Relaxed structures: amorphous SiO2/HfO2 with an oxide layer of 75% W and 25% Zr

Each slab has the added oxide between SiO2 below and HfO2 above. Learned potentials melted, quenched and relaxed it. DFT then relaxed only its middle, for up to 12 steps.

A slab (Hf24O118Si24W6Zr2), relaxed in r2SCAN:
174
Lattice="10.5 0 0 0 10.5 0 0 0 30" pbc="T T F"
O 8.244 7.063 5.049
O 8.393 4.509 5.059
O 7.973 9.884 5.133
O 0.347 5.81 5.27
O 7.394 2.097 5.401
O 5.726 4.216 5.534
O 3.001 4.612 5.563
Si 9.213 5.822 5.585
O 9.852 1.128 5.737
Si 7.237 3.66 5.838
Si 8.248 0.815 5.91
Si 8.273 8.459 5.89
O 0.649 3.451 5.981
Si 1.443 4.853 6.074
O 4.195 2.248 6.17
Si 4.308 3.884 6.257
O 9.821 8.393 6.327
Si 0.405 1.994 6.617
O 1.873 1.411 6.868
O 1.326 9.439 7.137
O 9.158 5.789 7.212
Si 3.43 1.327 7.258
O 7.431 8.527 7.306
O 3.8 10.243 7.362
O 7.784 0.582 7.463
O 7.485 3.846 7.45
O 1.698 5.361 7.604
Si 0.031 8.687 7.73
O 4.382 4.26 7.861
O 3.086 7.684 7.924
O 10.147 2.132 8.013
Si 2.68 9.255 7.985
Si 8.338 4.94 8.308
Si 7.905 9.722 8.344
Si 1.965 6.646 8.543
O 0.535 7.417 8.6
O 3.798 1.893 8.73
O 9.495 9.501 8.674
Si 4.462 3.296 9.198
O 7.411 5.918 9.191
Si 10.228 2.93 9.395
O 9.327 4.258 9.351
O 1.249 3.37 9.635
O 2.349 9.538 9.577
O 6.948 9.714 9.64
O 5.9 3.007 9.928
O 2.693 6.331 9.917
O 3.586 3.929 10.393
O 9.726 2.099 10.657
Si 7.219 6.221 10.758
O 6.211 7.471 10.85
Si 6.146 9.115 10.949
O 4.548 9.553 10.891
Si 2.093 3.697 10.959
Si 2.938 9.405 11.085
Si 6.326 3.219 11.503
Si 2.654 6.279 11.516
O 6.699 4.858 11.552
O 1.587 5.06 11.707
O 8.552 6.378 11.692
O 2.557 7.929 11.871
O 7.585 2.286 11.983
O 2.054 2.495 11.995
O 2.074 10.42 12.018
Si 9.229 2.455 12.168
O 6.875 9.598 12.294
O 5.097 3.072 12.526
O 3.906 5.925 12.492
Si 1.488 1.236 12.811
O 9.265 3.974 12.765
O 10.355 1.486 12.965
O 4.701 8.507 13.293
W 8.175 5.53 13.408
Hf 4.597 4.386 13.941
O 7.388 7.106 13.856
O 1.699 6.695 14.011
W 3.402 7.489 13.997
O 6.849 4.605 14.123
O 2.324 1.169 14.239
O 9.768 8.873 14.191
Zr 6.559 9.041 14.218
O 5.223 0.253 14.447
O 2.735 4.18 14.38
O 9.46 5.682 14.806
O 4.438 6.314 14.927
W 3.968 1.243 15.176
O 4.744 2.848 15.344
Hf 1.391 5.202 15.399
O 3.092 8.495 15.434
O 10.115 0.653 15.676
O 0.557 3.295 15.702
O 7.699 9.863 15.736
W 9.606 9.371 15.819
O 5.726 8.362 16.046
Si 9.135 6.101 16.408
O 8.654 7.637 16.443
O 0.618 8.77 16.636
O 3.734 0.657 16.768
O 2.556 5.859 16.808
W 10.382 2.122 16.867
O 7.877 5.181 16.903
Hf 4.089 7.375 16.956
O 8.73 2.463 17.076
O 0.018 5.685 17.097
O 5.387 5.935 17.459
Hf 6.94 8.876 17.629
O 0.944 0.672 17.794
O 8.94 9.717 18.022
W 6.811 5.344 18.414
O 0.517 3.033 18.455
O 2.692 7.711 18.519
O 5.059 8.326 18.487
Hf 1.167 9.149 18.588
O 6.053 3.769 18.735
O 7.434 7.204 18.782
O 6.597 10.453 18.936
Zr 1.577 5.932 18.995
O 0.105 7.587 19.129
O 2.944 4.585 19.338
Hf 1.82 1.473 19.425
O 3.657 2.102 19.385
O 8.321 4.996 19.553
O 2.87 10.172 19.596
Hf 8.584 0.009 19.814
O 8.622 1.957 19.903
Hf 4.887 0.404 20.004
Hf 9.717 3.508 20.154
Hf 4.559 3.809 20.172
O 0.326 10.112 20.241
O 5.406 5.845 20.267
Hf 8.989 6.99 20.259
Hf 4.218 7.562 20.296
O 0.17 5.401 20.494
O 5.673 2.107 20.721
O 2.402 6.74 20.828
O 0.874 2.339 20.853
O 8.396 8.877 20.865
O 5.265 9.19 20.962
O 7.82 6.42 21.802
O 10.151 7.516 21.966
O 9.546 3.512 22.137
O 4.421 3.949 22.261
Hf 0.346 9.479 22.335
O 4.439 0.57 22.421
O 7.052 0.568 22.37
O 9.759 0.672 22.399
O 6.949 4.015 22.38
O 4.489 7.419 22.385
O 1.667 4.042 22.604
Hf 0.998 6.038 22.587
Hf 5.929 2.296 22.757
Hf 6.035 5.83 22.787
O 1.739 0.383 22.928
Hf 0.597 2.24 22.864
O 1.761 7.987 23.134
Hf 5.836 9.509 23.099
Hf 8.61 7.251 23.458
O 6.634 7.778 23.588
Hf 8.521 3.943 23.782
O 9.914 5.675 23.794
Hf 8.389 0.629 23.935
Hf 3.215 4.045 23.906
O 9.349 9.15 23.897
Hf 3.455 7.392 24.043
Hf 3.314 0.766 24.067
O 4.562 2.366 24.297
O 7.283 2.382 24.265
O 7.484 5.617 24.284
O 4.64 5.657 24.306
O 2.186 5.801 24.348
O 9.758 2.299 24.416
O 2.084 2.375 24.469
O 4.016 9.347 24.492
O 6.773 10.186 24.674

A slab (Hf24O118Si24W6Zr2), relaxed in r2SCAN:
174
Lattice="10.5 0 0 0 10.5 0 0 0 30" pbc="T T F"
O 4.413 2.258 5.041
O 3.94 5.146 5.091
O 2.058 3.404 5.23
O 4.41 7.723 5.345
O 5.436 10.142 5.432
O 2.868 0.084 5.501
O 1.858 6.798 5.5
O 9.622 7.086 5.549
Si 3.628 3.621 5.575
O 0.536 1.276 5.738
O 7.02 7.79 5.706
Si 4.308 0.776 5.789
Si 3.434 6.524 5.827
O 0.703 9.109 5.919
Si 5.616 8.594 5.996
O 10.113 3.799 6.07
Si 0.883 2.815 6.159
O 7.891 5.193 6.179
Si 0.564 7.515 6.177
Si 1.424 10.497 6.238
Si 8.194 6.815 6.3
Si 8.693 3.921 6.844
O 8.135 2.381 6.891
O 3.928 3.719 7.163
O 4.317 1.161 7.381
O 3.536 6.479 7.437
O 5.439 8.671 7.613
O 1.507 2.741 7.675
O 0.491 7.145 7.773
O 1.609 0.13 7.86
O 6.822 0.281 7.909
O 8.406 7.182 7.881
Si 4.563 2.6 8.118
Si 7.302 1.797 8.175
O 6.127 2.892 8.216
O 8.848 4.271 8.404
Si 1.221 1.483 8.662
Si 9.74 7.282 8.819
Si 6.03 9.64 8.763
Si 3.759 6.609 9.029
O 10.17 1.439 9.071
O 5.366 6.648 9.464
O 4.112 2.754 9.619
O 2.88 7.83 9.624
O 7.839 1.805 9.716
O 7.116 9.068 9.747
O 4.904 10.228 9.777
Si 8.896 4.714 9.924
O 3.194 5.34 9.893
O 9.838 6.032 9.898
O 9.47 8.439 9.882
O 1.932 1.652 10.124
Si 9.314 1.956 10.35
O 7.353 4.926 10.335
Si 6.249 6.039 10.708
O 9.574 3.51 10.76
Si 8.091 8.45 10.822
Si 3.224 2.303 10.864
O 7.224 7.184 11.379
Zr 2.145 8.185 11.441
O 0.743 9.553 11.401
Si 4.732 10.311 11.402
Si 3.546 5.114 11.47
O 9.571 1.103 11.681
O 4.041 1.236 11.744
O 5.154 5.352 11.698
O 3.006 3.622 11.793
O 3.674 9.195 11.9
O 8.657 9.201 12.131
O 6.071 9.996 12.239
Si 9.994 10.149 12.22
O 2.809 6.314 12.339
O 1.638 8.061 13.642
O 10.409 10.152 13.778
O 4.831 7.623 14.098
Zr 6.084 9.307 14.128
W 3.223 6.871 14.412
Si 0.78 9.086 14.623
O 4.327 10.223 14.597
O 3.597 5.244 14.669
O 6.864 0.759 14.776
O 7.423 8.644 15.426
O 0.953 5.164 15.544
O 2.732 1.988 15.626
O 1.803 9.889 15.598
O 10.383 8.258 15.675
O 8.592 4.98 15.846
W 3.466 0.507 16.005
O 2.748 7.521 16.022
O 8.665 2.183 16.29
W 7.033 1.329 16.443
O 5.107 1.059 16.675
Hf 8.726 8.607 16.941
O 6.628 3.047 17.086
W 8.365 3.985 17.196
W 1.055 5.147 17.257
O 2.879 5.136 17.378
Hf 1.501 8.612 17.479
O 7.487 10.418 17.55
O 10.232 3.797 17.565
O 6.957 5.465 17.649
O 10.231 9.823 17.619
O 0.392 6.795 17.672
O 3.014 10.179 17.662
O 8.27 7.716 18.643
O 2.509 7.442 18.93
O 8.627 1.808 19.138
O 5.132 4.285 19.139
O 1.687 1.691 19.24
O 8.38 4.505 19.158
Hf 10.373 0.645 19.275
O 1.512 4.679 19.335
O 5.227 6.735 19.256
O 5.201 9.597 19.291
O 5.152 1.511 19.358
W 6.594 5.393 19.424
Hf 3.356 5.502 19.353
Hf 3.444 0.298 19.642
O 1.303 9.586 19.551
Hf 6.946 0.207 19.742
O 8.957 9.915 20.085
Hf 8.607 8.038 20.633
Hf 1.518 3.128 20.739
Hf 5.112 8.182 20.719
Hf 5.059 2.885 20.785
Hf 8.692 3.055 20.783
Hf 1.795 8.038 20.754
O 3.387 4.064 20.886
O 6.802 4.104 20.899
O 7.037 6.626 20.962
O 10.299 4.056 21.139
O 10.425 7.266 21.086
O 6.854 9.182 21.086
O 3.416 9.33 21.05
O 6.921 1.546 21.24
O 10.392 1.516 21.162
O 3.392 6.732 21.195
O 3.407 1.552 21.252
O 1.648 2.681 22.866
O 5.149 2.679 22.863
O 8.65 2.679 22.864
O 1.648 7.932 22.873
O 5.147 7.93 22.868
O 8.653 7.929 22.871
O 1.651 0.154 23.063
O 5.151 0.153 23.061
O 8.654 0.152 23.063
O 1.65 5.406 23.066
O 5.149 5.405 23.064
O 8.652 5.404 23.064
Hf 3.401 1.268 23.349
Hf 6.903 1.267 23.348
Hf 10.402 1.268 23.35
Hf 3.4 6.52 23.356
Hf 6.901 6.518 23.355
Hf 10.401 6.52 23.357
Hf 5.15 3.93 24.449
Hf 8.651 3.93 24.45
Hf 1.649 3.932 24.452
Hf 1.651 9.185 24.456
Hf 5.151 9.183 24.452
Hf 8.653 9.182 24.454
O 3.402 2.638 24.819
O 6.9 2.638 24.817
O 10.398 2.636 24.822
O 3.406 7.889 24.828
O 6.898 7.89 24.823
O 10.399 7.887 24.832
O 3.399 5.078 24.879
O 6.9 5.078 24.877
O 10.4 5.077 24.88
O 3.4 10.331 24.876
O 6.902 10.33 24.875
O 10.403 10.329 24.879

A slab (Hf24O118Si24W6Zr2), relaxed in r2SCAN:
174
Lattice="10.5 0 0 0 10.5 0 0 0 31" pbc="T T F"
O 0.461 9.756 5.487
O 0.655 1.933 5.592
O 9.621 7.134 5.682
O 3.019 0.403 5.919
O 9.746 4.379 5.986
Si 1.363 0.512 6.096
Si 9.87 8.713 6.18
O 8.379 9.39 6.17
Si 10.28 2.947 6.577
Si 9.252 5.818 6.63
O 5.738 10.232 6.599
O 7.651 5.815 7.035
O 3.642 8.702 7.037
Si 4.124 10.233 6.977
O 8.962 2.128 7.115
O 4.944 6.432 7.113
Si 7.14 9.61 7.227
O 2.16 6.698 7.576
O 0.056 8.493 7.633
O 1.25 0.537 7.712
Si 3.674 7.267 7.748
Si 6.43 6.566 7.828
O 0.745 3.134 7.892
O 6.796 8.162 7.891
O 10.139 5.967 7.986
Si 0.728 7.141 8.229
O 7.773 0.113 8.341
O 4.055 0.388 8.47
Si 8.644 1.46 8.567
Si 0.999 1.764 8.749
O 6.143 5.999 9.349
O 3.961 7.389 9.343
O 10.052 1.367 9.383
O 7.649 2.443 9.385
O 2.264 1.771 9.759
O 0.846 7.583 9.788
Si 3.245 0.449 9.896
O 3.391 5.046 9.98
Si 4.679 6.081 10.091
O 2.208 9.745 10.225
Si 0.988 8.849 10.806
Si 7.942 2.877 10.906
O 9.035 4.066 10.891
O 4.349 0.48 11.095
O 10.123 9.729 11.111
O 1.216 3.855 11.249
Si 2.693 4.542 11.384
O 8.69 1.598 11.601
O 6.554 3.391 11.563
O 5.219 5.775 11.61
Si 10.28 4.428 11.83
O 10.384 6.028 11.889
O 3.869 3.593 11.998
Si 9.689 0.411 12.161
Si 5.353 4.253 12.241
O 1.377 8.201 12.243
O 2.438 5.797 12.407
Si 4.538 0.392 12.714
O 0.623 0.947 12.745
Si 1.101 6.69 12.747
O 6.05 0.878 13.149
O 3.298 1.263 13.312
O 10.033 3.839 13.322
O 4.44 9.372 13.299
O 8.643 10.41 13.338
O 5.579 4.274 13.832
Si 7.48 0.882 13.944
O 7.975 2.414 14.191
W 1.685 1.486 14.301
O 0.651 6.567 14.275
O 5.026 6.959 14.368
Si 4.265 8.351 14.544
Si 9.418 3.051 14.589
O 10.426 1.861 14.987
O 2.767 8.187 15.027
O 2.258 3.057 15.185
O 1.957 0.22 15.358
Zr 5.199 5.295 15.42
O 7.241 0.314 15.487
O 4.604 1.201 15.829
O 9.35 3.988 15.915
O 5.037 8.963 15.909
O 3.158 5.71 15.984
O 7.134 5.722 16.018
Zr 1.431 7.112 15.986
O 0.216 8.884 16.134
W 5.689 0.061 16.445
O 4.393 3.726 16.62
W 2.625 4.086 16.836
O 0.993 5.238 16.929
O 7.55 8.105 17.323
O 1.113 2.84 17.436
W 10.074 3.771 17.663
W 7.354 6.441 17.652
W 0.465 9.363 17.846
O 1.767 0.047 18.121
O 8.927 5.504 18.148
O 5.633 5.977 18.116
O 1.312 7.72 18.054
O 5.677 0.232 18.202
O 8.994 2.544 18.155
O 9.34 10.126 18.222
O 2.854 4.398 18.641
O 0.097 4.179 19.597
O 7.356 6.795 19.858
O 0.397 9.292 19.925
O 3.712 1.449 20.044
O 3.766 9.411 19.988
O 7.194 9.478 20.026
O 0.251 1.343 20.11
O 7.242 1.454 20.09
O 7.242 4.305 20.09
Hf 1.89 5.523 20.119
O 3.706 6.504 20.113
Hf 8.919 0.167 20.177
Hf 5.575 5.582 20.194
O 0.187 6.615 20.176
Hf 2.058 0.13 20.268
Hf 5.485 0.13 20.305
Hf 8.979 5.425 20.372
O 5.134 3.976 21.291
O 2.026 3.94 21.36
Hf 0.228 2.733 21.487
Hf 7.24 2.81 21.494
Hf 3.726 8.059 21.517
Hf 7.271 8.147 21.53
Hf 3.675 2.678 21.583
Hf 0.279 8.075 21.57
O 9.089 3.951 21.741
O 9.052 9.242 21.685
O 2.017 9.222 21.809
O 5.474 9.201 21.822
O 5.616 6.679 21.906
O 1.964 1.429 22.012
O 5.483 1.476 21.993
O 8.968 1.471 21.971
O 1.984 6.671 21.972
O 8.904 6.701 22.002
O 0.237 2.589 23.659
O 3.735 2.591 23.656
O 7.236 2.592 23.657
O 0.24 7.842 23.653
O 3.738 7.841 23.654
O 7.24 7.842 23.654
O 3.737 0.064 23.849
O 0.237 0.062 23.853
O 7.239 0.066 23.851
O 0.234 5.314 23.853
O 3.738 5.314 23.852
O 7.235 5.314 23.851
Hf 1.986 1.178 24.141
Hf 5.488 1.178 24.139
Hf 8.989 1.179 24.142
Hf 1.986 6.428 24.137
Hf 5.487 6.429 24.138
Hf 8.985 6.428 24.139
Hf 0.236 3.842 25.243
Hf 3.736 3.841 25.241
Hf 7.234 3.841 25.241
Hf 0.237 9.089 25.24
Hf 3.737 9.092 25.239
Hf 7.238 9.092 25.239
O 1.987 2.546 25.614
O 5.486 2.545 25.611
O 8.988 2.547 25.614
O 1.986 7.796 25.608
O 5.489 7.798 25.609
O 8.987 7.797 25.61
O 1.986 4.987 25.664
O 5.486 4.988 25.666
O 8.983 4.987 25.667
O 1.987 10.237 25.666
O 5.486 10.238 25.663
O 8.986 10.238 25.668

A slab (Hf24O118Si24W6Zr2), relaxed in r2SCAN:
174
Lattice="10.5 0 0 0 10.5 0 0 0 31" pbc="T T F"
O 3.448 8.718 5.449
O 0.634 7.739 5.604
O 6.03 9.548 5.579
O 8.596 8.468 5.938
O 4.009 0.845 6.045
O 7.993 0.663 6.211
Si 2.166 7.961 6.175
Si 4.506 9.771 6.16
O 9.42 3.087 6.329
O 9.349 5.873 6.421
O 2.666 6.396 6.401
Si 7.485 9.611 6.352
O 3.148 3.468 6.513
Si 9.773 7.464 6.493
O 10.472 0.589 6.595
Si 9.185 1.55 6.889
Si 3.411 1.947 7.108
Si 9.834 4.478 7.134
Si 2.521 4.906 7.109
O 0.948 4.583 7.283
O 1.863 9.152 7.289
Si 1.078 0.036 7.651
O 2.069 1.305 7.766
O 4.611 9.432 7.758
O 7.209 9.273 7.915
O 10.144 7.732 8.07
O 4.399 2.02 8.406
O 8.902 1.745 8.489
O 3.348 5.159 8.467
O 9.188 4.302 8.623
Si 5.838 8.989 8.713
O 0.243 10.16 8.991
O 5.655 7.423 9.101
O 6.765 3.019 9.424
Si 8.421 3.016 9.367
Si 0.035 8.607 9.396
Si 5.164 2.692 9.668
Si 3.287 5.126 10.02
O 1.421 8.009 9.963
O 5.952 9.968 9.991
O 4.461 4.027 10.217
O 3.478 6.68 10.55
O 3.476 9.603 10.531
O 1.855 4.589 10.553
O 9.474 8.637 10.598
O 4.788 1.614 10.814
Si 6.013 6.96 10.802
Si 2.759 8.159 10.835
O 9.002 2.803 10.858
Si 4.776 0.02 10.973
O 7.628 7.003 11.112
O 5.52 5.631 11.649
O 5.369 8.077 11.78
Si 8.618 8.11 11.85
Si 1.706 4.431 12.163
Si 9.375 3.073 12.408
O 2.48 8.218 12.42
O 0.468 3.466 12.491
O 7.613 9.22 12.506
O 3.261 4.097 12.609
O 5.184 10.405 12.554
O 8.317 4.253 12.839
O 1.379 5.849 12.846
Si 4.557 5.076 12.891
Si 6.039 9.083 12.856
O 9.658 7.794 13.09
O 9.229 1.852 13.459
Si 2.354 6.987 13.451
O 5.654 4.197 13.703
O 3.835 6.326 13.696
Si 7.195 4.649 13.925
O 7.108 6.278 14.101
O 5.847 8.54 14.368
O 1.483 7.621 14.664
W 10.191 8.147 14.939
O 10.416 9.924 14.875
O 9.759 6.078 15.107
Zr 9.788 1.38 15.323
O 8.351 8.348 15.309
O 7.699 4.112 15.366
O 10.207 3.435 15.579
W 6.74 7.405 15.567
O 3.448 2.318 15.778
O 4.142 9.882 15.857
W 9.286 4.797 16.245
O 5.442 6.358 16.358
O 8.267 1.371 16.482
O 0.914 1.519 16.679
O 7.878 6.342 16.796
O 10.472 7.927 16.804
O 2.303 6.852 17.031
O 6.332 8.68 16.985
W 2.56 2.036 17.193
O 0.177 5.348 17.442
W 4.82 9.619 17.39
O 5.798 3.6 17.535
Hf 7.067 2.135 17.877
O 8.385 4.092 17.884
Zr 6.356 5.385 17.918
O 3.279 0.598 18.087
O 5.773 0.605 18.067
W 0.991 6.871 18.096
O 3.797 8.388 18.229
O 2.787 3.485 18.266
O 0.388 8.309 19.421
O 2.226 6.344 19.543
O 4.965 5.628 19.612
O 7.535 5.988 19.611
O 7.788 2.363 19.684
O 0.009 2.796 19.676
O 10.166 5.84 19.82
O 5.186 2.422 19.887
O 8.088 9.251 19.9
Hf 9.027 4.044 19.975
O 5.249 9.331 20.011
Hf 4.145 0.625 20.087
Hf 3.767 3.903 20.103
Hf 8.846 7.526 20.187
Hf 3.671 7.832 20.272
O 2.714 9.688 20.493
O 2.75 1.984 20.583
Hf 0.965 2.462 21.331
O 2.242 4.305 21.324
Hf 0.942 9.233 21.301
Hf 6.581 2.323 21.446
Hf 6.285 5.817 21.369
Hf 1.055 5.91 21.358
Hf 6.741 9.471 21.407
O 7.564 4.156 21.48
O 0.232 0.579 21.724
O 7.501 7.499 21.701
O 2.201 7.585 21.704
O 7.613 0.689 21.776
O 4.972 4.145 21.825
O 10.218 4.159 21.839
O 4.91 7.385 21.78
O 10.139 7.64 21.826
O 5.057 0.665 21.862
O 0.905 2.367 23.498
O 6.155 2.357 23.499
O 0.907 5.855 23.492
O 6.157 5.859 23.496
O 0.907 9.358 23.497
O 6.158 9.353 23.498
O 3.63 2.356 23.691
O 8.878 2.361 23.689
O 3.632 5.856 23.689
O 8.881 5.859 23.686
O 3.631 9.355 23.689
O 8.883 9.362 23.691
Hf 4.746 0.606 23.982
Hf 9.995 0.612 23.981
Hf 4.747 4.108 23.981
Hf 9.998 4.11 23.979
Hf 4.75 7.606 23.982
Hf 9.998 7.608 23.976
Hf 2.161 2.358 25.08
Hf 7.412 2.358 25.082
Hf 2.162 5.856 25.077
Hf 7.415 5.857 25.079
Hf 2.163 9.355 25.079
Hf 7.413 9.356 25.08
O 0.871 7.607 25.448
O 0.869 0.613 25.451
O 3.309 0.605 25.504
O 6.118 0.607 25.452
O 8.559 0.609 25.507
O 0.87 4.114 25.454
O 3.312 4.106 25.505
O 6.121 4.111 25.452
O 8.562 4.109 25.505
O 3.311 7.606 25.505
O 6.122 7.608 25.455
O 8.563 7.607 25.501

A slab (Hf24O118Si24W6Zr2), relaxed in r2SCAN:
174
Lattice="10.5 0 0 0 10.5 0 0 0 30" pbc="T T F"
O 6.463 9.793 5.134
O 0.962 0.732 5.187
O 8.982 10.395 5.195
O 3.79 0.089 5.416
O 9.45 2.54 5.436
O 8.366 7.775 5.372
O 7.145 3.904 5.515
O 9.337 5.275 5.745
Si 7.912 9.303 5.713
Si 9.97 1.032 5.795
O 4.889 5.607 5.818
O 4.597 8.189 5.862
Si 5.062 9.721 5.972
Si 2.286 0.317 6.052
O 4.737 3.018 6.058
Si 8.681 3.822 6.083
Si 5.747 4.28 6.25
Si 9.066 6.73 6.427
Si 4.341 6.861 6.723
O 0.046 7.358 6.757
O 1.889 9.407 6.763
O 2.49 1.681 6.925
O 2.732 6.909 7.068
Si 3.699 2.698 7.248
Si 1.471 7.931 7.321
O 7.829 9.237 7.347
O 9.979 0.842 7.411
O 5.452 10.163 7.511
O 8.748 3.639 7.703
O 8.011 6.479 7.686
O 3.157 4.156 7.788
O 6.177 4.528 7.8
O 5.326 6.929 8.033
O 0.675 4.201 8.427
Si 6.609 5.971 8.407
Si 6.807 9.943 8.401
O 4.516 2.015 8.467
O 7.584 0.846 8.73
Si 9.216 0.84 8.832
O 1.085 8.217 8.897
Si 9.738 3.664 8.974
Si 2.184 4.285 9.063
O 9.619 9.953 9.513
O 9.739 2.168 9.607
O 2.469 5.703 9.765
O 6.534 9.161 9.787
Si 3.832 1.886 9.938
Si 10.384 8.6 9.928
O 2.609 3.006 10.032
O 7.037 5.996 9.967
O 9.354 7.353 9.96
O 9.286 4.679 10.13
O 3.235 0.407 10.31
Si 8.582 6.065 10.534
O 3.183 8.207 10.581
O 5.071 2.236 10.94
Si 2.96 6.646 10.993
Si 3.406 9.63 11.333
O 0.317 8.956 11.441
Si 6.476 9.423 11.392
O 4.399 6.106 11.538
O 7.391 0.216 11.769
O 4.949 9.675 11.848
O 8.6 6.129 12.154
O 1.88 6.475 12.162
O 7.105 8.23 12.267
Si 5.008 2.439 12.535
O 2.42 9.712 12.634
O 0.747 1.394 12.938
O 3.481 1.893 12.85
O 4.903 3.955 12.98
Si 4.819 5.558 13.002
Si 7.563 6.924 13.102
W 0.606 9.485 13.275
O 6.08 1.652 13.399
O 8.717 2.294 13.4
O 6.297 5.997 13.387
W 7.846 0.856 13.503
O 9.294 10.106 13.461
W 1.954 2.366 13.703
O 1.452 4.097 13.795
O 0.527 7.833 13.884
O 3.725 5.984 14.112
Zr 1.782 6.126 14.118
O 8.219 7.218 14.569
O 1.046 10.169 14.866
O 5.796 8.071 15.072
O 7.371 0.476 15.297
O 2.301 1.833 15.338
O 3.573 8.811 16.024
O 1.783 6.67 16.116
W 7.138 7.768 16.062
O 9.586 0.909 16.324
O 8.75 8.9 16.474
Zr 1.099 0.693 16.696
W 8.146 0.065 17.019
O 6.816 6.35 17.081
W 2.829 7.788 17.167
O 0.784 2.516 17.295
O 6.564 9.257 17.271
O 1.326 9.245 17.385
O 4.072 6.531 17.702
O 6.992 0.997 18.272
O 9.261 10.47 18.65
O 6.922 4.054 18.814
O 3.728 8.732 18.768
Hf 5.721 5.755 18.892
O 1.352 0.686 19.027
O 4.4 0.848 19.021
O 4.431 4.064 18.957
O 9.692 4.293 19.047
O 1.717 4.43 19.041
O 1.632 7.446 18.959
Hf 5.554 9.568 19.107
Hf 0.619 2.742 19.207
O 9.53 7.609 19.153
Hf 5.666 2.482 19.328
O 6.278 7.686 19.342
Hf 0.442 9.226 19.277
Hf 0.398 5.927 19.558
Hf 8.256 4.14 20.435
Hf 2.965 0.651 20.49
Hf 8.421 0.663 20.498
Hf 3.122 4.289 20.51
O 7.152 5.829 20.543
Hf 3.093 7.716 20.523
Hf 8.037 7.683 20.517
O 7.106 9.659 20.49
O 7.178 2.314 20.667
O 2.051 2.491 20.663
O 4.434 6.038 20.721
O 9.729 2.33 20.795
O 1.851 9.372 20.751
O 4.513 2.513 21.003
O 1.872 6.003 20.975
O 4.433 9.464 20.985
O 9.67 9.525 20.984
O 9.592 5.905 21.055
O 3.282 0.707 22.619
O 8.535 0.713 22.605
O 3.283 4.197 22.626
O 8.535 4.209 22.605
O 3.285 7.695 22.618
O 8.537 7.707 22.602
O 0.56 0.709 22.814
O 5.806 0.709 22.802
O 0.561 4.207 22.817
O 5.808 4.207 22.808
O 0.563 7.71 22.809
O 5.809 7.705 22.799
Hf 4.688 2.457 23.105
Hf 9.945 2.459 23.097
Hf 4.69 5.955 23.104
Hf 9.946 5.959 23.093
Hf 4.692 9.455 23.096
Hf 9.947 9.459 23.094
Hf 2.028 0.705 24.205
Hf 7.276 0.71 24.188
Hf 2.026 4.204 24.21
Hf 7.28 4.21 24.19
Hf 2.028 7.704 24.203
Hf 7.279 7.708 24.185
O 3.319 2.449 24.583
O 0.876 2.456 24.634
O 6.127 2.459 24.624
O 8.566 2.463 24.562
O 0.875 5.959 24.63
O 3.318 5.954 24.578
O 6.128 5.962 24.624
O 8.567 5.963 24.557
O 0.877 9.457 24.631
O 3.319 9.45 24.567
O 6.128 9.459 24.617
O 8.567 9.46 24.555
